Relaxed crystal structures

ZrFe4As2 (P42/mnm), relaxed in r2SCAN:
{"group": "P4_2/mnm", "cell": {"a": 7.187, "c": 3.824}, "sites": [["Zr", "2a", 0, 0, 0], ["Fe", "8i", 0.1499, 0.5935, 0], ["As", "4f", 0.2906, 0.2906, 0]]}

ZrFe4Ge2 (Pnnm), relaxed in r2SCAN:
{"group": "Pnnm", "cell": {"a": 6.558, "b": 7.505, "c": 4.052}, "sites": [["Zr", "2a", 0, 0, 0], ["Fe", "4g", 0.1392, 0.3751, 0], ["Fe", "4g", 0.4299, 0.147, 0], ["Ge", "4g", 0.2608, 0.6852, 0]]}

ZrFe4As2 (Pnnm), relaxed in r2SCAN:
{"group": "Pnnm", "cell": {"a": 6.831, "b": 7.34, "c": 3.945}, "sites": [["Zr", "2a", 0, 0, 0], ["Fe", "4g", 0.1437, 0.3843, 0], ["Fe", "4g", 0.4234, 0.1527, 0], ["As", "4g", 0.268, 0.6909, 0]]}
